Relaxed point defects in CaBa2O6 (C2/c)

Each is one defect in a periodic cell, named by the atoms that it adds and removes. Nearby atoms may have rearranged, and its site needn't be the most stable one. Unless it was free, the lattice is the bulk crystal's, which may come from another functional.

One Ba vacancy (Ba15Ca8O48, charge -2), loosely relaxed in r2SCAN:
71
Lattice="-1.5683 7.5416 7.337 -1.5683 -7.5416 7.337 8.3268 1.8854 7.3913" pbc="T T T"
Ca -0.299 1.415 1.775
O -0.246 -0.43 3.38
Ba 2.311 -0.014 4.1
Ca -1.159 -5.225 5.509
Ca -1.152 -1.437 5.51
Ca -1.145 2.341 5.486
O 1.117 -1.873 5.916
O 1.119 1.874 5.923
O 2.576 -1.873 6.228
O 2.578 1.885 6.241
Ba 5.264 1.89 6.795
O -1.016 -3.34 7.066
O -1.016 0.438 7.062
O -1.031 4.196 7.068
O 7.719 1.452 7.645
Ba 1.48 -3.92 7.913
Ba 1.498 0.001 7.919
Ba 1.504 3.919 7.906
O 4.19 -0.012 8.496
O 4.2 3.743 8.496
O 5.65 -0.003 8.816
O 5.662 3.782 8.814
Ca -1.938 -2.332 9.188
Ca -1.94 1.439 9.17
Ca -1.921 5.227 9.16
O 0.338 -1.886 9.585
O 0.337 1.883 9.582
O 0.318 -5.586 9.666
O 0.32 5.56 9.663
O 1.784 -5.634 9.931
O 1.798 -1.899 9.892
O 1.794 1.863 9.908
O 1.781 5.567 9.965
Ba 4.46 5.688 10.446
Ba 4.48 -1.883 10.476
Ba 4.492 1.899 10.471
O -1.82 -4.194 10.741
O -1.791 -0.414 10.735
O -1.834 3.34 10.713
O 6.974 -1.448 11.338
O 6.974 2.299 11.342
O 6.967 6.096 11.346
Ba 0.713 -3.791 11.588
Ba 0.7 3.762 11.589
Ba 0.67 -0.002 11.742
O 3.411 0.021 12.142
O 3.413 -3.748 12.16
O 3.418 3.79 12.157
O 3.404 7.557 12.178
O 4.872 -3.769 12.472
O 4.865 0.004 12.486
O 4.875 3.76 12.49
O 4.872 7.538 12.471
Ca -2.675 -1.4 12.906
O -0.429 -1.985 13.167
O -0.458 1.97 13.17
O 1.022 -1.939 13.513
O 0.994 1.949 13.512
Ba 3.689 5.652 14.134
Ba 3.654 -1.87 14.158
Ba 3.629 1.855 14.158
O -2.656 0.458 14.385
O 6.184 -2.296 14.995
O 6.188 1.472 14.988
O 6.178 5.235 15.002
O 2.616 3.773 15.832
O 2.68 -0.019 15.856
O 4.079 3.766 16.139
O 4.146 -0.001 16.161
Ba 2.876 1.862 17.787
O 5.396 2.304 18.65

One Ca vacancy (Ba16Ca7O48, charge -2), relaxed in r2SCAN:
71
Lattice="-1.5683 7.5416 7.337 -1.5683 -7.5416 7.337 8.3268 1.8854 7.3913" pbc="T T T"
O -0.372 -0.645 3.558
Ba 2.097 0.058 4.181
Ca -1.159 2.304 5.437
O 1.157 -1.873 5.956
O 1.119 1.877 5.979
O 2.627 -1.829 6.208
O 2.596 1.881 6.231
Ba 5.458 1.93 6.884
O -0.964 4.095 7.012
O -0.886 -3.309 7.082
O -1 0.391 7.18
Ba 1.545 0.013 7.934
Ba 1.507 3.773 7.923
Ba 1.543 -3.758 7.952
O 4.213 0.019 8.499
O 4.082 3.767 8.481
O 5.668 -0.039 8.813
O 5.549 3.875 8.79
Ca -1.951 1.43 9.166
Ca -1.961 5.249 9.17
O 0.408 -5.56 9.592
O 0.375 -1.869 9.595
O 0.344 1.897 9.599
O 0.294 5.607 9.595
O 1.877 -5.656 9.896
O 1.834 -1.898 9.923
O 1.806 1.881 9.926
O 1.747 5.672 9.908
Ba 4.396 5.68 10.446
Ba 4.489 -1.87 10.477
Ba 4.658 1.946 10.473
O -1.762 -0.468 10.697
O -1.792 3.346 10.726
O -1.745 -3.972 10.974
O 6.842 6.112 11.306
O 6.949 -1.559 11.383
Ba 0.755 -3.79 11.604
Ba 0.711 -0.004 11.593
O 7.006 2.214 11.566
Ba 0.7 3.778 11.601
O 3.383 0.064 12.111
O 3.401 -3.76 12.179
O 3.38 3.775 12.151
O 3.341 7.624 12.191
O 4.869 -3.77 12.434
O 4.816 7.56 12.438
O 4.829 -0.008 12.474
O 4.834 3.802 12.489
Ca 7.127 -3.349 12.964
Ca 7.131 0.373 12.971
O -0.446 1.91 13.242
O -0.441 -1.898 13.255
O 1.005 -1.821 13.601
O 1.005 1.882 13.593
Ba 3.643 -1.874 14.138
Ba 3.695 1.879 14.127
Ba 3.703 5.69 14.114
O -2.619 0.326 14.158
O 6.14 -2.089 14.763
O 6.346 8.77 14.84
O 6.167 1.427 15.02
O 6.199 5.232 14.994
Ba -0.278 0.047 15.267
O 2.563 0.007 15.801
O 2.629 3.783 15.806
O 4.027 0.012 16.131
O 4.086 3.794 16.122
Ca 6.36 -0.555 16.563
Ba 2.884 1.889 17.799
O 5.428 2.289 18.554
Ca 5.597 0.36 20.146

One interstitial Ba atom (Ba17Ca8O48, charge +2), loosely relaxed in r2SCAN:
73
Lattice="-1.5683 7.5416 7.337 -1.5683 -7.5416 7.337 8.3268 1.8854 7.3913" pbc="T T T"
O -0.406 3.471 3.591
O -0.291 -0.727 3.692
Ba 2.332 -0.049 4.368
Ca -1.153 2.277 5.555
Ca -1.243 5.968 5.847
O 1.339 -1.86 5.991
O 1.11 1.872 6.015
O -0.537 -3.578 6.229
O 2.798 -1.75 6.283
O 2.574 1.903 6.28
Ba 5.226 1.901 6.811
O -1.029 0.335 7.123
O -1.199 -6.977 7.183
O -0.834 4.113 7.201
O 7.783 1.341 7.716
Ba 1.921 -3.644 7.783
Ba 1.508 0.001 7.971
Ba 1.627 3.799 7.981
Ba -1.271 -4.241 8.465
O 4.232 0.01 8.547
O 4.391 3.858 8.503
O 5.862 3.852 8.783
O 5.692 0.14 8.862
Ca -1.821 1.616 8.92
Ca -1.891 5.07 9.213
O 0.165 -2.079 9.469
Ca 7.679 2.62 9.507
O 1.2 -5.398 9.602
O 0.423 1.911 9.567
O 0.373 5.636 9.64
O -0.088 -6.08 9.839
O 1.593 -1.957 9.931
O 1.869 1.909 9.884
O 1.832 5.67 9.948
Ba 4.49 -1.853 10.491
Ba 4.398 1.934 10.501
Ba 4.487 5.667 10.549
O -1.61 3.242 10.568
O 6.981 -1.767 10.913
O -1.724 0.342 10.893
O 6.961 2.136 11.528
Ba 0.798 0.071 11.624
Ba 0.748 3.763 11.627
O 6.887 6.236 11.586
Ba 0.649 -3.78 11.689
O 3.264 -3.776 12.073
O 3.329 0.068 12.117
O 3.374 7.592 12.19
O 3.432 3.795 12.264
O 4.714 -3.838 12.427
O 4.777 0.099 12.406
O 4.904 3.757 12.501
O 4.827 7.64 12.495
Ca 7.027 0.333 13.001
O -0.481 -1.773 13.208
O -0.33 1.901 13.404
O 0.964 -1.819 13.571
O 6.298 -1.835 13.604
O 1.143 1.799 13.632
Ba 3.651 -1.843 14.03
Ba 3.783 1.859 14.187
Ba 3.755 5.721 14.161
O 6.216 5.298 14.877
O 6.273 1.327 15.163
Ba -0.121 0.014 15.301
O 2.666 -0.05 15.869
O 2.753 3.761 15.857
O 4.124 -0.092 16.19
O 4.178 3.694 16.235
Ca 6.099 0.267 17.303
Ba 2.801 1.881 17.818
O 5.265 1.773 18.762
Ca 5.677 3.95 19.728

One interstitial Ca atom (Ba16Ca9O48, charge +2), loosely relaxed in r2SCAN:
73
Lattice="-1.5683 7.5416 7.337 -1.5683 -7.5416 7.337 8.3268 1.8854 7.3913" pbc="T T T"
O -0.352 -0.359 3.554
Ba 2.27 0.028 4.241
Ca -1.172 -1.486 5.546
Ca -1.193 2.345 5.661
O 1.147 -1.887 5.904
O 1.127 1.914 5.92
O 2.619 -1.804 6.144
O 2.599 1.918 6.205
Ba 5.535 1.96 6.833
O -1.016 -3.631 7.011
O -0.983 0.398 7.118
O -1.027 4.335 7.05
Ca -0.441 -5.711 7.738
Ba 1.793 -3.554 7.883
Ba 1.568 0.065 7.885
Ba 1.483 3.721 7.911
O 8.159 1.905 8.136
O 4.258 0.075 8.423
O 4.118 3.768 8.495
O 5.704 0.077 8.788
O 5.536 3.791 8.902
Ca -1.903 1.421 9.071
Ca -1.913 -2.33 9.171
Ca -1.921 5.315 9.162
O 1.419 -5.759 9.455
O 0.41 -1.911 9.513
O 0.335 1.869 9.601
O 0.357 5.679 9.59
Ca 7.521 3.52 9.841
O 0.014 -5.521 9.895
O 1.853 -1.85 9.882
O 1.789 1.871 9.908
O 1.792 5.596 9.96
Ba 4.493 -1.794 10.4
Ba 4.367 1.875 10.497
Ba 4.366 5.667 10.515
O -1.753 3.365 10.614
O -1.705 -0.511 10.655
O -1.715 -4.024 10.943
O 7.057 -1.406 11.226
O 6.829 5.946 11.299
Ba 0.846 -3.759 11.6
Ba 0.763 -0.011 11.553
O 6.836 2.294 11.572
Ba 0.726 3.745 11.582
O 3.45 -3.738 12.065
O 3.401 -0.022 12.21
O 3.355 3.779 12.235
O 3.409 7.672 12.177
O 4.9 -3.688 12.345
Ca 7.115 -3.364 12.396
O 4.87 -0.04 12.47
O 4.828 3.787 12.477
O 4.875 7.584 12.456
Ca -2.657 -1.609 12.588
O -0.36 -1.917 13.209
O -0.514 1.799 13.326
O 1.105 -1.941 13.49
O 0.958 1.857 13.6
Ba 3.748 -1.93 14.135
Ba 3.761 1.872 14.138
Ba 3.743 5.705 14.125
O 6.247 1.371 14.978
O 6.257 5.283 14.987
O 6.174 -2.379 15.186
Ba 0.201 -0.301 15.21
O 2.643 -0.015 15.816
O 2.689 3.76 15.816
O 4.133 3.789 16.145
O 4.085 -0.054 16.154
Ba 2.95 1.887 17.776
O 5.492 2.23 18.499
O 5.224 2.132 21.331

One interstitial Ca atom (Ba16Ca9O48, charge +1, atomic moments summing to 0.9 μB), relaxed in r2SCAN:
73
Lattice="-1.5683 7.5416 7.337 -1.5683 -7.5416 7.337 8.3268 1.8854 7.3913" pbc="T T T"
O -0.377 -0.434 3.58
Ba 2.276 0.075 4.185
Ca -1.156 -1.516 5.563
Ca -1.195 2.363 5.646
O 1.152 -1.902 5.918
O 1.114 1.916 5.937
O 2.62 -1.83 6.177
O 2.584 1.93 6.223
Ba 5.493 1.96 6.821
O -1.02 -3.608 6.955
O -0.988 0.408 7.118
O -1.019 4.33 7.072
Ca -0.531 -5.703 7.703
Ba 1.805 -3.647 7.929
Ba 1.551 0.036 7.872
Ba 1.495 3.762 7.9
O 8.102 1.866 8.063
O 4.234 0.075 8.423
O 4.125 3.777 8.517
O 5.682 0.085 8.787
O 5.55 3.799 8.912
Ca -1.887 1.421 9.077
Ca -1.932 5.312 9.15
Ca -1.927 -2.34 9.192
O 0.391 -1.932 9.489
O 2.055 -5.682 9.643
O 0.336 1.872 9.606
O 0.354 5.677 9.587
O -0.109 -5.66 9.782
O 1.827 -1.858 9.879
O 1.791 1.869 9.902
Ca 7.555 3.429 9.851
O 1.791 5.59 9.959
Ba 4.472 -1.797 10.389
Ba 4.383 1.875 10.496
Ba 4.377 5.685 10.521
O -1.742 3.372 10.613
O -1.684 -0.505 10.653
O -1.827 -4.064 10.93
O 7.034 -1.417 11.185
O 6.803 6.05 11.365
Ba 0.79 -3.859 11.495
Ba 0.752 -0.038 11.567
O 6.828 2.25 11.596
Ba 0.721 3.765 11.601
O 3.423 -3.714 12.063
O 3.398 -0.012 12.207
O 3.367 3.779 12.233
O 3.413 7.654 12.204
O 4.876 -3.665 12.335
Ca 7.086 -3.347 12.377
O 4.868 -0.052 12.466
O 4.84 3.786 12.473
O 4.878 7.579 12.489
Ca -2.641 -1.564 12.628
O -0.403 -1.869 13.245
O -0.509 1.795 13.379
O 1.058 -1.925 13.52
O 0.979 1.846 13.548
Ba 3.691 -1.934 14.116
Ba 3.768 1.87 14.142
Ba 3.735 5.722 14.123
O 6.254 1.369 14.983
O 6.247 5.286 14.987
O 6.141 -2.317 15.116
Ba 0.219 -0.169 15.333
O 2.7 -0.046 15.794
O 2.737 3.786 15.794
O 4.136 -0.071 16.136
O 4.177 3.818 16.138
Ba 2.937 1.883 17.781
O 5.526 2.252 18.495
O 5.119 2.17 21.267

One interstitial O atom (Ba16Ca8O49, charge -2), loosely relaxed in r2SCAN:
73
Lattice="-1.5683 7.5416 7.337 -1.5683 -7.5416 7.337 8.3268 1.8854 7.3913" pbc="T T T"
Ca -0.262 1.603 1.774
O -0.173 -0.384 3.383
Ba 2.389 -0.078 4.295
Ca -1.154 -1.415 5.477
Ca -1.084 2.252 5.463
Ca -1.104 -5.169 5.556
O 1.153 -1.886 5.915
O 1.226 1.817 5.958
O 2.695 1.852 6.229
O 2.598 -1.962 6.315
Ba 5.412 1.928 6.822
O -0.787 3.988 6.968
O -1.17 -3.145 7.075
O -0.92 0.386 7.065
O -0.401 -5.873 7.483
Ba 1.263 -3.897 7.873
Ba 1.589 -0.05 7.931
Ba 1.588 3.743 7.915
O 4.228 3.758 8.446
O 4.276 0.058 8.494
O 5.677 3.808 8.807
Ca -1.897 1.49 9.197
Ca -1.929 5.247 9.214
O 5.563 0.001 9.255
O 0.406 1.87 9.549
O 0.346 -1.879 9.597
O 0.379 5.6 9.577
O 1.845 5.662 9.833
O 1.832 -5.671 9.901
O 1.811 -1.97 9.867
O 1.849 1.867 9.921
O 0.355 -5.666 10.07
Ba 4.466 5.68 10.399
Ba 4.461 -1.886 10.506
Ba 4.484 1.978 10.5
O -1.791 -0.384 10.742
O -1.748 3.383 10.736
O -1.706 -4.149 10.77
O 6.98 6.053 11.245
O 7.025 -1.428 11.33
O 7.018 2.311 11.331
Ba 0.771 -0.035 11.564
Ba 0.827 3.831 11.58
Ba 0.795 -3.749 11.652
O 4.918 7.577 12.037
O 3.413 0.074 12.135
O 3.416 -3.728 12.243
O 3.455 3.909 12.217
O 3.442 7.575 12.196
O 4.883 -3.672 12.512
O 4.854 0.059 12.517
O 4.92 3.826 12.476
O -0.273 1.944 12.781
O -0.44 -1.878 13.224
O 1.005 -1.827 13.593
O 0.999 1.866 13.564
Ba 3.665 1.971 14.136
Ba 3.637 -1.793 14.15
Ba 3.929 5.765 14.197
O 5.668 7.745 14.571
O 6.474 8.996 14.828
O 6.189 1.579 15.002
O 6.403 5.131 14.987
O 6.023 -2.031 15.057
Ba -0.24 0.03 15.233
O 2.572 0.087 15.843
O 2.689 3.895 15.772
O 4.044 0.128 16.118
O 4.131 3.814 16.179
Ca 6.352 -0.321 16.573
Ba 2.882 1.996 17.784
O 5.441 2.315 18.77
Ca 5.562 0.286 20.176

One interstitial O atom (Ba16Ca8O49, charge -4), loosely relaxed in r2SCAN:
73
Lattice="-1.5683 7.5416 7.337 -1.5683 -7.5416 7.337 8.3268 1.8854 7.3913" pbc="T T T"
Ca -0.366 1.556 1.804
O -0.139 -0.392 3.36
Ba 2.353 -0.045 4.301
Ca -1.161 -1.365 5.455
O 1.146 -1.954 5.862
O 1.076 1.868 5.865
O 2.536 1.988 6.132
O 2.582 -1.885 6.275
O -1.011 -3.263 6.819
Ba 5.128 1.968 6.82
O -1.019 0.439 7.023
O -0.985 4.194 7.234
O 7.759 1.522 7.67
Ba 1.538 0.072 7.911
Ba 1.357 -3.822 7.96
Ba 1.448 3.528 8.137
O 4.267 -0.133 8.304
O 4.186 3.843 8.479
O 5.666 3.832 8.694
O 5.685 -0.097 8.756
Ca -1.865 -2.483 8.996
Ca -1.957 5.206 9.175
O -0.664 -4.278 9.366
O 0.324 -1.6 9.51
O 0.365 5.67 9.635
O 2.362 1.605 9.735
O -0.156 2.133 9.68
O 1.067 -5.765 9.772
O 1.745 -1.91 9.847
O 1.823 5.519 9.913
Ba 4.363 -1.864 10.405
Ba 4.624 1.823 10.43
Ba 4.477 5.596 10.422
O -1.87 -0.555 10.753
O -1.973 3.503 10.794
O 7.47 5.583 11.016
O 6.771 -1.288 11.336
Ba 0.743 0.242 11.345
O 7.17 2.441 11.326
Ba 0.451 -3.716 11.499
Ba 0.67 3.679 11.544
O 6.424 6.226 11.898
O 3.346 -3.849 12.005
O 3.411 3.733 12.142
O 3.366 0.056 12.152
O 3.559 7.474 12.195
O 4.804 -3.793 12.356
O 4.814 0.016 12.517
O 4.862 3.607 12.485
Ca 7.122 -3.255 12.804
O 4.82 7.752 12.939
Ca -2.707 -1.383 12.97
Ca 7.099 4.275 12.97
O -0.469 1.835 13.26
O -0.502 -2.038 13.411
O 0.965 -1.752 13.383
O 0.988 1.906 13.586
Ba 3.599 -1.923 13.979
Ba 3.639 1.846 14.143
Ba 3.725 5.58 14.079
O -2.566 0.523 14.497
O 6.092 -2.156 14.56
O 6.188 1.46 14.932
O 6.153 5.24 14.986
Ba -0.029 -0.074 15.214
O 2.706 -0.14 15.759
O 2.558 3.679 15.894
O 4.166 -0.123 16.059
O 4.026 3.731 16.165
Ca 6.297 3.319 16.544
O 0.8 1.066 17.317
Ba 3.15 1.738 17.873
O 5.571 2.364 18.783

One interstitial O atom (Ba16Ca8O49, charge -1, atomic moments summing to 0.9 μB), loosely relaxed in r2SCAN:
73
Lattice="-1.5683 7.5416 7.337 -1.5683 -7.5416 7.337 8.3268 1.8854 7.3913" pbc="T T T"
Ca -0.287 1.543 1.792
O -0.179 -0.386 3.339
Ba 2.375 -0.065 4.276
Ca -1.17 -1.399 5.482
Ca -1.102 2.265 5.453
O 1.146 -1.874 5.898
O 1.205 1.823 5.934
O 2.671 1.859 6.222
O 2.599 -1.922 6.274
Ba 5.401 1.919 6.82
O -0.816 3.988 6.963
O -1.134 -3.152 7.069
O -0.944 0.412 7.052
O -0.199 -5.744 7.404
Ba 1.385 -3.796 7.899
Ba 1.565 -0.019 7.931
Ba 1.571 3.728 7.914
O 4.225 0.044 8.476
O 4.24 3.75 8.453
O 5.693 3.793 8.803
O 5.546 -0.019 9.176
Ca -1.916 1.477 9.196
Ca -1.923 5.203 9.255
O 0.334 -1.877 9.592
O 0.375 1.878 9.602
O 0.372 5.577 9.596
O 0.341 -5.682 9.947
O 1.82 -5.669 9.867
O 1.792 -1.938 9.896
O 1.83 1.864 9.927
O 1.834 5.607 9.883
Ba 4.473 5.661 10.416
Ba 4.416 -1.874 10.493
Ba 4.482 1.957 10.488
O -1.729 -4.18 10.73
O -1.8 -0.391 10.738
O -1.771 3.359 10.802
O 6.988 6.047 11.249
O 6.994 -1.418 11.326
O 7.026 2.324 11.291
Ba 0.761 -3.771 11.633
Ba 0.746 -0.055 11.568
Ba 0.794 3.79 11.601
O 4.904 7.552 12.131
O 3.395 -3.743 12.216
O 3.404 0.077 12.153
O 3.445 3.894 12.238
O 3.419 7.574 12.172
O 4.859 -3.684 12.482
O 4.854 0.048 12.503
O 4.913 3.816 12.484
Ca 7.119 -3.221 12.903
O -0.326 1.861 13.008
O -0.436 -1.884 13.238
O 1.013 -1.849 13.592
O 1.028 1.846 13.568
Ba 3.656 -1.818 14.149
Ba 3.699 1.952 14.154
Ba 3.927 5.794 14.193
O 5.814 7.945 14.661
O 6.602 9.223 14.754
O 6.101 -2.129 15.005
O 6.197 1.564 15.007
O 6.368 5.184 15.034
Ba -0.159 -0.032 15.275
O 2.584 0.057 15.842
O 2.675 3.879 15.766
O 4.051 0.074 16.13
O 4.115 3.824 16.179
Ca 6.348 -0.361 16.562
Ba 2.899 1.966 17.787
O 5.441 2.329 18.758
Ca 5.583 0.314 20.176

One interstitial O atom (Ba16Ca8O49, charge -3, atomic moments summing to 0.9 μB), loosely relaxed in r2SCAN:
73
Lattice="-1.5683 7.5416 7.337 -1.5683 -7.5416 7.337 8.3268 1.8854 7.3913" pbc="T T T"
O -0.17 -0.37 3.378
Ba 2.347 -0.047 4.307
Ca -1.158 -1.387 5.43
O 1.139 -1.919 5.897
O 1.06 1.895 5.875
O 2.523 1.983 6.156
O 2.585 -1.878 6.271
O -1.026 -3.273 6.799
Ba 5.149 1.962 6.786
O -1.029 0.437 6.985
O -1.003 4.209 7.236
O 7.749 1.526 7.686
Ba 1.363 -3.804 7.944
Ba 1.492 0.108 7.951
Ba 1.466 3.695 7.994
O 4.195 -0.03 8.405
O 4.154 3.803 8.473
O 5.63 3.81 8.698
O 5.631 -0.017 8.804
Ca -1.86 -2.509 8.978
Ca 7.929 3.448 9.188
O -0.639 -4.307 9.339
O 0.335 -1.62 9.509
O 0.05 1.92 9.539
O 0.346 5.667 9.622
O 1.119 -5.751 9.795
O 1.76 -1.893 9.867
O 2.107 1.863 9.943
O 1.801 5.53 9.923
Ba 4.399 -1.898 10.414
Ba 4.53 1.879 10.444
Ba 4.458 5.612 10.415
O -1.913 -0.557 10.665
O -1.857 3.416 10.733
O 7.498 5.566 10.994
O 6.892 -1.371 11.242
O 7.056 2.399 11.291
Ba 0.463 -3.745 11.468
Ba 0.637 0.064 11.486
Ba 0.719 3.671 11.538
O 6.453 6.23 11.863
O 3.369 -3.849 12.005
O 3.377 0.04 12.099
O 3.396 3.778 12.185
O 3.571 7.468 12.218
O 4.826 -3.803 12.366
O 4.832 -0.012 12.447
O 4.846 3.648 12.509
Ca 7.148 -3.271 12.808
Ca -2.738 -1.392 13.003
Ca 7.068 4.277 12.956
O 4.83 7.718 12.971
O -0.502 -1.89 13.279
O -0.454 1.854 13.259
O 0.965 -1.861 13.509
O 1.004 1.895 13.578
Ba 3.595 -1.921 13.974
Ba 3.654 1.827 14.14
Ba 3.692 5.614 14.143
O 6.082 -2.171 14.545
O -2.567 0.515 14.518
O 6.193 1.453 14.913
O 6.152 5.244 15.014
Ba -0.006 -0.039 15.267
O 2.71 -0.142 15.729
O 2.596 3.642 15.895
O 4.169 -0.134 16.035
O 4.066 3.715 16.151
Ca 6.328 3.298 16.518
Ca 6.351 7.131 16.571
O 0.838 1.067 17.38
Ba 3.211 1.725 17.875
O 5.63 2.361 18.81

Ba in place of one O atom (Ba17Ca8O47, charge +2), loosely relaxed in r2SCAN:
72
Lattice="-1.5683 7.5416 7.337 -1.5683 -7.5416 7.337 8.3268 1.8854 7.3913" pbc="T T T"
Ca -0.382 1.458 1.813
O -0.435 -0.532 3.362
Ba 1.929 -0.101 4.255
Ca -1.162 -5.224 5.485
O 1.026 -1.927 5.907
O 1.073 1.89 5.944
O 2.568 1.999 5.873
Ca -1.214 5.916 5.907
O 2.487 -1.885 6.2
Ba 5.272 1.883 6.819
O -1.125 -3.294 6.93
O -0.984 0.451 6.975
O -0.913 4.007 7.227
Ba 1.272 -3.718 7.788
O 7.745 1.404 7.776
Ba 1.523 0.008 7.902
Ba 1.63 3.766 7.95
O 4.119 -0.032 8.463
O 4.175 3.759 8.495
O 5.576 -0.05 8.763
O 5.636 3.773 8.757
Ca -1.757 1.666 8.854
O 0.325 -1.877 9.514
O 0.412 1.908 9.531
O 0.321 5.612 9.549
O 0.337 -5.683 9.651
O 1.719 -2.213 9.943
O 1.849 1.84 9.892
O 1.758 5.782 9.935
O -1.738 -0.184 10.338
Ba 2.641 -5.443 10.423
O -2.205 -4.171 10.536
Ba 4.449 -1.892 10.464
Ba 4.495 1.88 10.456
Ba 4.541 5.657 10.468
O -1.837 3.237 10.683
O 6.979 -1.525 11.282
O 6.965 2.36 11.34
Ba 0.725 3.744 11.545
Ba 0.076 -3.593 11.6
Ba 0.641 0.02 11.569
O -2.082 0.135 11.769
O 3.522 7.775 11.984
O 3.349 0.026 12.138
O 3.369 3.801 12.103
O 3.425 -3.77 12.175
O 4.909 -3.913 12.331
O 4.8 -0.016 12.463
O 4.809 3.8 12.472
O 4.864 7.525 12.582
Ca 7.036 0.438 12.832
Ca 7.056 4.188 12.85
O -0.428 1.918 13.249
O -0.495 -1.835 13.424
O 0.979 -1.838 13.584
O 0.992 1.964 13.691
Ba 3.628 -1.934 14.067
Ba 3.628 1.895 14.11
Ba 3.553 5.661 14.084
O -2.702 0.413 14.412
O 6.05 5.333 14.826
O 6.176 -2.328 14.908
O 6.201 1.529 14.919
Ba -0.196 0.005 15.213
O 4.091 -0.114 15.994
O 2.628 0.19 16.073
O 4.122 3.831 16.096
O 2.682 3.441 16.187
Ca 6.389 -0.441 16.333
Ca 6.284 7.047 16.615
Ba 4.138 1.71 17.882
O 5.509 -1.225 18.79

Ba in place of one O atom (Ba17Ca8O47, charge -2, atomic moments summing to 1.8 μB), loosely relaxed in r2SCAN:
72
Lattice="-1.5683 7.5416 7.337 -1.5683 -7.5416 7.337 8.3268 1.8854 7.3913" pbc="T T T"
Ca -0.354 1.469 1.88
O -0.381 -0.483 3.355
Ba 2.03 -0.211 4.331
Ca -1.157 -5.27 5.432
O 0.779 -1.9 5.835
O 1.119 1.884 5.944
O 2.616 1.979 5.92
O 2.817 -1.947 6.337
Ba 5.327 1.924 6.834
O -1.127 -3.361 6.873
O -0.939 0.542 6.959
O -0.93 4.047 7.149
Ba 1.339 -3.673 7.684
Ba 1.566 -0.037 7.843
O 7.726 1.365 7.803
Ba 1.633 3.83 7.869
O 4.163 0.013 8.481
O 4.201 3.772 8.478
O 5.614 0.004 8.805
O 5.646 3.78 8.834
Ca -1.829 -2.404 8.927
Ca -1.737 1.595 8.887
O 0.412 -1.879 9.517
O 0.406 1.914 9.528
O 0.24 5.549 9.591
O 0.25 -5.66 9.707
O 1.813 -2.214 9.909
O 1.841 1.819 9.88
O 1.689 5.613 9.914
Ba 4.345 5.926 10.212
O -1.725 -0.27 10.34
Ba 4.455 -1.88 10.429
Ba 2.547 -5.345 10.469
Ba 4.447 1.962 10.485
O -2.103 -4.084 10.708
O -1.823 3.236 10.691
O 6.955 -1.542 11.242
O 6.962 2.373 11.313
O 6.756 6.185 11.456
Ba 0.624 -0.051 11.649
Ba 0.728 3.761 11.602
Ba 0.214 -3.5 11.722
O -2.176 0.169 11.701
O 3.435 3.907 12.014
O 3.358 0.051 12.081
O 4.958 -3.986 12.22
O 3.494 -3.673 12.243
O 3.325 7.714 12.187
O 4.813 0.025 12.379
O 4.784 7.607 12.488
O 4.766 3.59 12.627
Ca 7.018 0.482 12.828
Ca 7.031 4.222 12.819
O -0.469 1.911 13.219
Ca 7.014 7.823 13.209
O -0.751 -1.874 13.311
O 0.972 1.925 13.571
O 1.355 -1.782 13.682
Ba 3.852 -1.89 14.12
Ba 3.668 5.632 14.06
Ba 3.502 1.681 14.282
O -2.841 0.43 14.361
O 6.344 -2.492 14.948
O 6.283 1.548 14.891
O 6.112 5.291 14.934
Ba -0.274 -0.061 15.179
O 4.452 -0.2 15.887
O 2.722 3.539 16.135
O 4.191 3.829 16.125
O 1.877 0.564 16.377
Ca 6.302 7.04 16.626
Ba 4.09 1.576 17.66

Ba in place of one O atom (Ba17Ca8O47, charge -1, atomic moments summing to 0.9 μB), loosely relaxed in r2SCAN:
72
Lattice="-1.5683 7.5416 7.337 -1.5683 -7.5416 7.337 8.3268 1.8854 7.3913" pbc="T T T"
Ca -0.359 1.487 1.867
O -0.362 -0.507 3.398
Ba 2.048 -0.114 4.226
Ca -1.151 -5.291 5.414
O 1.047 -1.92 5.918
O 1.112 1.877 5.93
O 2.609 1.998 5.904
O 2.503 -1.923 6.228
O -1.051 -3.296 6.843
Ba 5.324 1.93 6.838
O -0.902 0.525 6.925
O -0.982 4.021 7.179
Ba 1.289 -3.822 7.811
O 7.724 1.372 7.817
Ba 1.563 0.028 7.9
Ba 1.641 3.845 7.855
O 4.131 -0.024 8.478
O 4.205 3.777 8.489
O 5.588 -0.025 8.771
Ca -1.746 1.614 8.845
O 5.652 3.784 8.835
Ca -1.817 -2.373 8.917
O 0.436 -1.884 9.503
O 0.415 1.922 9.495
O 0.219 5.562 9.594
O 0.287 -5.641 9.716
O 1.828 -2.231 9.914
O 1.838 1.809 9.894
O 1.67 5.601 9.918
Ba 4.345 5.921 10.24
O -1.699 -0.243 10.325
Ba 4.495 -1.89 10.467
Ba 4.469 1.959 10.491
Ba 2.62 -5.318 10.562
O -2.118 -4.079 10.673
O -1.833 3.213 10.657
O 7.012 -1.519 11.265
O 6.974 2.368 11.31
Ba 0.706 3.699 11.529
O 6.786 6.212 11.454
Ba 0.174 -3.487 11.713
Ba 0.634 -0.072 11.666
O -2.15 0.147 11.701
O 3.363 3.904 12.02
O 3.406 0.057 12.099
O 4.973 -4.038 12.191
O 3.535 -3.633 12.287
O 3.261 7.656 12.255
O 4.864 0.031 12.393
O 4.734 7.552 12.504
O 4.72 3.645 12.595
Ca 7.061 0.493 12.832
Ca 6.992 4.235 12.804
O -0.463 1.903 13.212
Ca 7.004 7.817 13.23
O -0.767 -1.903 13.366
O 0.979 1.946 13.562
O 1.358 -1.775 13.664
Ba 3.55 5.595 14.075
Ba 3.853 -1.878 14.153
Ba 3.514 1.688 14.285
O -2.832 0.438 14.389
O 6.438 -2.447 14.903
O 6.306 1.553 14.867
O 6.025 5.283 14.88
Ba -0.242 -0.076 15.18
O 4.464 -0.182 15.887
O 2.681 3.577 16.095
O 4.159 3.818 16.094
O 1.864 0.573 16.434
Ca 6.286 7.029 16.592
Ba 4.104 1.563 17.661
